Relaxed crystal structures

Nd (P63/mmc), relaxed in r2SCAN:
{"group": "P6_3/mmc", "cell": {"a": 3.715, "c": 11.916}, "sites": [["Nd", "2a", 0, 0, 0], ["Nd", "2c", "1/3", "2/3", 0.25]]}

Nd2CuZn (Fm-3m), relaxed in r2SCAN:
{"group": "Fm-3m", "cell": {"a": 7.254}, "sites": [["Nd", "8c", 0.25, 0.25, 0.25], ["Cu", "4a", 0, 0, 0], ["Zn", "4b", 0.5, 0.5, 0.5]]}

Nd2ZnAl (Fm-3m), relaxed in r2SCAN:
{"group": "Fm-3m", "cell": {"a": 7.43}, "sites": [["Nd", "8c", 0.25, 0.25, 0.25], ["Al", "4a", 0, 0, 0], ["Zn", "4b", 0.5, 0.5, 0.5]]}

Nd4Zn3Al (Im-3m), relaxed in r2SCAN:
{"group": "Im-3m", "cell": {"a": 7.385}, "sites": [["Nd", "8c", 0.25, 0.25, 0.25], ["Al", "2a", 0, 0, 0], ["Zn", "6b", 0, 0.5, 0.5]]}

Nd2CuZn (Pm-3m), relaxed in r2SCAN:
{"group": "Pm-3m", "cell": {"a": 7.246}, "sites": [["Nd", "8g", 0.2468, 0.2468, 0.2468], ["Cu", "1a", 0, 0, 0], ["Cu", "3d", 0.5, 0, 0], ["Zn", "3c", 0, 0.5, 0.5], ["Zn", "1b", 0.5, 0.5, 0.5]]}

Nd2ZnGa (Fm-3m), relaxed in r2SCAN:
{"group": "Fm-3m", "cell": {"a": 7.371}, "sites": [["Nd", "8c", 0.25, 0.25, 0.25], ["Ga", "4a", 0, 0, 0], ["Zn", "4b", 0.5, 0.5, 0.5]]}

Nd4ZnGa3 (Im-3m), relaxed in r2SCAN:
{"group": "Im-3m", "cell": {"a": 7.376}, "sites": [["Nd", "8c", 0.25, 0.25, 0.25], ["Zn", "2a", 0, 0, 0], ["Ga", "6b", 0, 0.5, 0.5]]}

Nd2ZnGa (Amm2), relaxed in r2SCAN:
{"group": "Amm2", "cell": {"a": 4.437, "b": 3.944, "c": 11.774}, "sites": [["Nd", "2a", 0, 0, 0.139], ["Nd", "2b", 0.5, 0, 0.8436], ["Ga", "2a", 0, 0, 0.4234], ["Zn", "2b", 0.5, 0, 0.5566]]}

NdZn (Cmcm), relaxed in r2SCAN:
{"group": "Cmcm", "cell": {"a": 3.689, "b": 12.021, "c": 4.524}, "sites": [["Nd", "4c", 0, 0.1515, 0.25], ["Zn", "4c", 0, 0.4377, 0.25]]}

Nd2ZnGa (P4/mmm), relaxed in r2SCAN:
{"group": "P4/mmm", "cell": {"a": 3.664, "c": 7.463}, "sites": [["Nd", "2h", 0.5, 0.5, 0.2501], ["Ga", "1a", 0, 0, 0], ["Zn", "1b", 0, 0, 0.5]]}
